Relaxed crystal structures

Pb2FeOsO6 (P-1), relaxed in r2SCAN+U:
{"group": "P-1", "cell": {"a": 5.558, "b": 5.563, "c": 5.613, "alpha": 119.13, "beta": 119.63, "gamma": 90.44}, "sites": [["Pb", "2i", 0.2519, 0.7423, 0.4946], ["Fe", "1a", 0, 0, 0], ["Os", "1e", 0.5, 0.5, 0], ["O", "2i", 0.2196, 0.7116, 0.998], ["O", "2i", 0.2636, 0.2022, 0.9587], ["O", "2i", 0.2822, 0.2832, 0.513]]}

NaSrFeIrO6 (R3), relaxed in r2SCAN+U:
{"group": "R3", "cell": {"a": 5.49, "c": 13.381}, "sites": [["Na", "3a", 0, 0, 0], ["Sr", "3a", 0, 0, 0.5002], ["Fe", "3a", 0, 0, 0.7475], ["Ir", "3a", 0, 0, 0.2514], ["O", "9b", 0.1019, 0.3252, 0.334], ["O", "9b", 0.1269, 0.7866, 0.8358]]}

NaSrFeIrO6 (R3), relaxed in PBE0:
{"group": "R3", "cell": {"a": 5.473, "c": 13.366}, "sites": [["Na", "3a", 0, 0, 0], ["Sr", "3a", 0, 0, 0.5006], ["Fe", "3a", 0, 0, 0.7478], ["Ir", "3a", 0, 0, 0.252], ["O", "9b", 0.1071, 0.3245, 0.3346], ["O", "9b", 0.1302, 0.7889, 0.8373]]}

NaSrFeRhO6 (R3), relaxed in r2SCAN+U:
{"group": "R3", "cell": {"a": 5.467, "c": 13.334}, "sites": [["Na", "3a", 0, 0, 0], ["Sr", "3a", 0, 0, 0.5009], ["Fe", "3a", 0, 0, 0.7482], ["Rh", "3a", 0, 0, 0.2523], ["O", "9b", 0.0986, 0.3261, 0.3357], ["O", "9b", 0.1285, 0.7902, 0.8367]]}

NaBaFeRhO6 (R3), relaxed in r2SCAN+U:
{"group": "R3", "cell": {"a": 5.542, "c": 13.606}, "sites": [["Na", "3a", 0, 0, 0], ["Ba", "3a", 0, 0, 0.5024], ["Fe", "3a", 0, 0, 0.7485], ["Rh", "3a", 0, 0, 0.2527], ["O", "9b", 0.2108, 0.3265, 0.3354], ["O", "9b", 0.1871, 0.8481, 0.8379]]}

KBaFeRhO6 (F-43m), relaxed in r2SCAN+U:
{"group": "F-43m", "cell": {"a": 7.929}, "sites": [["K", "4a", 0, 0, 0], ["Ba", "4b", 0.5, 0.5, 0.5], ["Fe", "4c", 0.25, 0.25, 0.25], ["Rh", "4d", 0.75, 0.75, 0.75], ["O", "24g", 0.5048, 0.25, 0.25]]}

NaBaFeIrO6 (R3), relaxed in r2SCAN+U:
{"group": "R3", "cell": {"a": 5.571, "c": 13.671}, "sites": [["Na", "3a", 0, 0, 0], ["Ba", "3a", 0, 0, 0.502], ["Fe", "3a", 0, 0, 0.7505], ["Ir", "3a", 0, 0, 0.2523], ["O", "9b", 0.1815, 0.3262, 0.3344], ["O", "9b", 0.1784, 0.8388, 0.8385]]}

KSrFeIrO6 (I-4), relaxed in r2SCAN+U:
{"group": "I-4", "cell": {"a": 5.528, "c": 7.906}, "sites": [["K", "2a", 0, 0, 0], ["Sr", "2b", 0, 0, 0.5], ["Fe", "2c", 0, 0.5, 0.25], ["Ir", "2d", 0, 0.5, 0.75], ["O", "4f", 0, 0.5, 0.5066], ["O", "8g", 0.229, 0.238, 0.746]]}

BaAgFeIrO6 (R3), relaxed in r2SCAN+U:
{"group": "R3", "cell": {"a": 5.565, "c": 13.697}, "sites": [["Ag", "3a", 0, 0, 0], ["Ba", "3a", 0, 0, 0.4996], ["Fe", "3a", 0, 0, 0.746], ["Ir", "3a", 0, 0, 0.2497], ["O", "9b", 0.2125, 0.3252, 0.3316], ["O", "9b", 0.1915, 0.8499, 0.8347]]}

NaSrFeIrO6 (P21), relaxed in r2SCAN+U:
{"group": "P2_1", "cell": {"a": 5.493, "b": 5.484, "c": 7.747, "beta": 89.84}, "sites": [["Na", "2a", 0.7383, 0.015, 0.0004], ["Sr", "2a", 0.7497, 0.9816, 0.5007], ["Fe", "2a", 0.2397, -0.0036, 0.7609], ["Ir", "2a", 0.249, -0.0029, 0.2426], ["O", "2a", 0.8202, 0.4878, 0.995], ["O", "2a", 0.7, 0.4995, 0.5047], ["O", "2a", 0.4867, 0.2712, 0.7788], ["O", "2a", 0.0145, 0.7231, 0.7166], ["O", "2a", 0.9781, 0.2336, 0.7161], ["O", "2a", 0.527, 0.7627, 0.7793]]}

NaSrFeIrO6 (R3), relaxed in r2SCAN+U:
{"group": "R3", "cell": {"a": 5.339, "c": 15.796}, "sites": [["Na", "3a", 0, 0, 0.358], ["Sr", "3a", 0, 0, 0.6323], ["Fe", "3a", 0, 0, 0.8355], ["Ir", "3a", 0, 0, 0.1533], ["O", "9b", 0.3133, 0.0551, 0.2293], ["O", "9b", 0.6604, 0.947, 0.7566]]}
